Relaxed structures from a DFT study of interstitial N at the 1/2⟨110⟩ edge dislocation in Al (Fm-3m)

They can include metastable forms and reference structures, such as a clean host or a free molecule. Learned potentials proposed many of the starting structures, and made any amorphous part.

The defect in the perfect supercell (Al288N), relaxed in PBEsol with the first 48 atoms held:
289
Lattice="22.7141 0 0 11.357 20.8642 0 0 0 9.8355" pbc="T T T"
Al 8.518 6.955 0
Al 11.357 6.955 0
Al 9.937 2.318 0.82
Al 15.616 9.273 0.82
Al 18.455 9.273 0.82
Al 24.134 9.273 0.82
Al 26.973 9.273 0.82
Al 21.294 16.228 0.82
Al 8.518 4.637 1.639
Al 11.357 4.637 1.639
Al 19.875 11.591 1.639
Al 22.714 11.591 1.639
Al 9.937 0 2.459
Al 7.098 6.955 2.459
Al 9.937 6.955 2.459
Al 12.777 6.955 2.459
Al 21.294 13.91 2.459
Al 17.036 9.273 3.279
Al 25.553 9.273 3.279
Al 9.937 4.637 4.098
Al 18.455 11.591 4.098
Al 21.294 11.591 4.098
Al 24.134 11.591 4.098
Al 21.294 18.546 4.098
Al 8.518 6.955 4.918
Al 11.357 6.955 4.918
Al 9.937 2.318 5.737
Al 15.616 9.273 5.737
Al 18.455 9.273 5.737
Al 24.134 9.273 5.737
Al 26.973 9.273 5.737
Al 21.294 16.228 5.737
Al 8.518 4.637 6.557
Al 11.357 4.637 6.557
Al 19.875 11.591 6.557
Al 22.714 11.591 6.557
Al 9.937 0 7.377
Al 7.098 6.955 7.377
Al 9.937 6.955 7.377
Al 12.777 6.955 7.377
Al 21.294 13.91 7.377
Al 17.036 9.273 8.196
Al 25.553 9.273 8.196
Al 9.937 4.637 9.016
Al 18.455 11.591 9.016
Al 21.294 11.591 9.016
Al 24.134 11.591 9.016
Al 21.294 18.546 9.016
Al 0.013 0.022 0.035
Al 2.851 0.004 0.003
Al 8.521 0 0
Al 11.353 0.003 0
Al 17.023 0.008 0.004
Al 19.867 0.025 0.038
Al 5.681 6.957 0.001
Al 14.194 6.955 0.002
Al 17.032 6.958 0.003
Al 19.877 6.96 0.003
Al 22.714 6.959 0.001
Al 25.557 6.96 0.001
Al 8.514 13.897 0.006
Al 11.358 13.897 0.005
Al 14.203 13.901 0.002
Al 19.878 13.91 0
Al 22.713 13.909 0.002
Al 25.547 13.909 0.001
Al 28.386 13.9 0.005
Al 1.423 2.329 0.822
Al 4.261 2.324 0.818
Al 7.101 2.316 0.819
Al 12.773 2.32 0.821
Al 15.614 2.321 0.819
Al 18.453 2.33 0.824
Al 21.296 2.341 0.837
Al 7.098 9.268 0.82
Al 9.936 9.271 0.821
Al 12.776 9.269 0.821
Al 21.293 9.276 0.822
Al 9.938 16.204 0.827
Al 12.792 16.211 0.828
Al 15.627 16.224 0.818
Al 18.461 16.23 0.818
Al 24.129 16.229 0.82
Al 26.96 16.223 0.822
Al 29.796 16.211 0.833
Al 2.842 4.644 1.641
Al 5.681 4.638 1.639
Al 14.194 4.637 1.64
Al 17.035 4.643 1.644
Al 19.875 4.646 1.641
Al 22.717 4.647 1.637
Al 8.514 11.583 1.644
Al 11.358 11.583 1.642
Al 14.197 11.585 1.64
Al 17.038 11.587 1.641
Al 25.552 11.588 1.639
Al 28.39 11.585 1.639
Al 14.21 18.543 1.637
Al 17.044 18.548 1.635
Al 19.877 18.547 1.639
Al 22.71 18.546 1.643
Al 28.378 18.543 1.642
Al 25.546 18.551 1.641
Al 11.377 18.543 1.657
Al 31.214 18.542 1.662
Al 1.429 0.002 2.46
Al 7.102 0.002 2.457
Al 12.774 0.003 2.462
Al 15.61 0 2.459
Al 18.446 0.002 2.464
Al 21.295 0.012 2.476
Al 4.259 6.955 2.46
Al 15.614 6.957 2.46
Al 18.455 6.961 2.46
Al 21.296 6.962 2.456
Al 24.135 6.962 2.459
Al 9.937 13.892 2.463
Al 12.778 13.898 2.458
Al 15.621 13.904 2.458
Al 18.458 13.909 2.461
Al 24.131 13.908 2.459
Al 26.967 13.903 2.459
Al 29.806 13.898 2.461
Al 15.622 20.862 2.456
Al 2.849 2.327 3.273
Al 5.685 2.323 3.277
Al 8.522 2.32 3.278
Al 11.353 2.319 3.279
Al 14.191 2.32 3.279
Al 17.027 2.327 3.279
Al 19.872 2.333 3.285
Al 22.72 2.334 3.283
Al 5.678 9.271 3.28
Al 8.517 9.269 3.277
Al 11.355 9.27 3.279
Al 14.196 9.27 3.277
Al 19.875 9.277 3.278
Al 22.716 9.276 3.279
Al 11.362 16.21 3.269
Al 14.209 16.22 3.277
Al 17.042 16.224 3.276
Al 19.875 16.225 3.278
Al 22.712 16.227 3.28
Al 25.545 16.226 3.277
Al 28.38 16.22 3.279
Al 31.223 16.209 3.271
Al 4.263 4.641 4.096
Al 7.1 4.638 4.099
Al 12.775 4.639 4.099
Al 15.611 4.641 4.1
Al 18.456 4.646 4.096
Al 24.137 4.645 4.095
Al 21.296 4.651 4.098
Al 7.097 11.582 4.098
Al 9.937 11.585 4.101
Al 12.776 11.585 4.097
Al 15.617 11.586 4.097
Al 26.972 11.588 4.096
Al 12.797 18.542 4.086
Al 15.632 18.541 4.096
Al 18.461 18.545 4.096
Al 24.125 18.548 4.1
Al 26.957 18.544 4.098
Al 29.789 18.545 4.088
Al 32.645 18.526 4.073
Al 0.024 0.028 4.899
Al 2.864 0.011 4.91
Al 5.687 0 4.916
Al 8.522 0.001 4.918
Al 11.353 0 4.919
Al 14.188 -0.001 4.922
Al 17.012 0.01 4.914
Al 19.85 0.022 4.896
Al 5.68 6.956 4.918
Al 14.195 6.955 4.918
Al 17.036 6.958 4.919
Al 19.876 6.96 4.913
Al 22.717 6.959 4.913
Al 25.555 6.958 4.919
Al 8.513 13.9 4.917
Al 11.358 13.898 4.915
Al 14.203 13.9 4.912
Al 17.04 13.909 4.918
Al 19.875 13.91 4.917
Al 22.713 13.909 4.917
Al 25.548 13.906 4.919
Al 28.384 13.898 4.915
Al 1.436 2.341 5.731
Al 4.271 2.326 5.737
Al 7.1 2.318 5.738
Al 12.771 2.317 5.741
Al 15.605 2.325 5.739
Al 18.44 2.339 5.731
Al 21.298 2.348 5.728
Al 7.097 9.27 5.739
Al 9.937 9.272 5.737
Al 12.773 9.271 5.735
Al 21.294 9.274 5.737
Al 9.934 16.197 5.716
Al 12.795 16.203 5.728
Al 15.629 16.22 5.734
Al 18.463 16.225 5.738
Al 24.128 16.226 5.74
Al 26.961 16.221 5.737
Al 29.794 16.207 5.731
Al 11.457 18.502 6.503
Al 31.128 18.5 6.494
Al 2.843 4.643 6.557
Al 5.681 4.637 6.559
Al 14.192 4.639 6.558
Al 17.033 4.644 6.557
Al 19.876 4.65 6.555
Al 22.714 4.651 6.554
Al 8.517 11.589 6.559
Al 11.357 11.588 6.556
Al 14.198 11.584 6.558
Al 17.04 11.589 6.556
Al 25.548 11.589 6.557
Al 28.389 11.585 6.559
Al 14.226 18.545 6.558
Al 17.052 18.546 6.554
Al 19.878 18.546 6.556
Al 22.711 18.547 6.559
Al 25.54 18.547 6.558
Al 28.363 18.544 6.557
Al 1.454 0.024 7.376
Al 4.273 0.002 7.374
Al 7.104 0.002 7.373
Al 12.768 0.002 7.382
Al 15.604 0.001 7.375
Al 18.42 0.022 7.372
Al 21.295 0.131 7.386
Al 4.261 6.959 7.376
Al 15.614 6.958 7.378
Al 18.455 6.959 7.378
Al 21.296 6.961 7.376
Al 24.136 6.96 7.373
Al 9.934 13.896 7.378
Al 12.784 13.9 7.377
Al 15.622 13.904 7.373
Al 18.459 13.909 7.375
Al 24.13 13.909 7.376
Al 26.966 13.904 7.377
Al 29.805 13.903 7.376
N 32.644 19.128 7.383
Al 2.846 2.329 8.197
Al 5.685 2.321 8.196
Al 8.52 2.319 8.196
Al 11.354 2.321 8.198
Al 14.191 2.322 8.2
Al 17.028 2.331 8.201
Al 19.865 2.347 8.205
Al 22.726 2.342 8.204
Al 5.68 9.271 8.198
Al 8.516 9.27 8.198
Al 11.356 9.271 8.197
Al 14.195 9.27 8.198
Al 19.876 9.274 8.198
Al 22.714 9.274 8.196
Al 11.383 16.196 8.211
Al 14.22 16.215 8.199
Al 17.044 16.227 8.193
Al 19.881 16.227 8.195
Al 22.711 16.228 8.197
Al 25.543 16.226 8.197
Al 28.366 16.212 8.2
Al 31.204 16.193 8.209
Al 4.264 4.641 9.018
Al 7.102 4.639 9.016
Al 12.772 4.638 9.016
Al 15.612 4.642 9.018
Al 21.297 4.65 9.017
Al 24.14 4.648 9.018
Al 18.452 4.65 9.018
Al 7.099 11.586 9.02
Al 9.933 11.589 9.022
Al 12.776 11.588 9.019
Al 15.619 11.588 9.015
Al 26.971 11.586 9.016
Al 12.813 18.532 9.035
Al 15.628 18.543 9.011
Al 18.463 18.544 9.016
Al 24.125 18.546 9.018
Al 26.958 18.545 9.016
Al 29.774 18.532 9.031
Al 32.657 18.511 9.145
Al 14.19 0.001 9.834
Al 17.039 13.906 9.834
Al 17.042 20.861 9.831
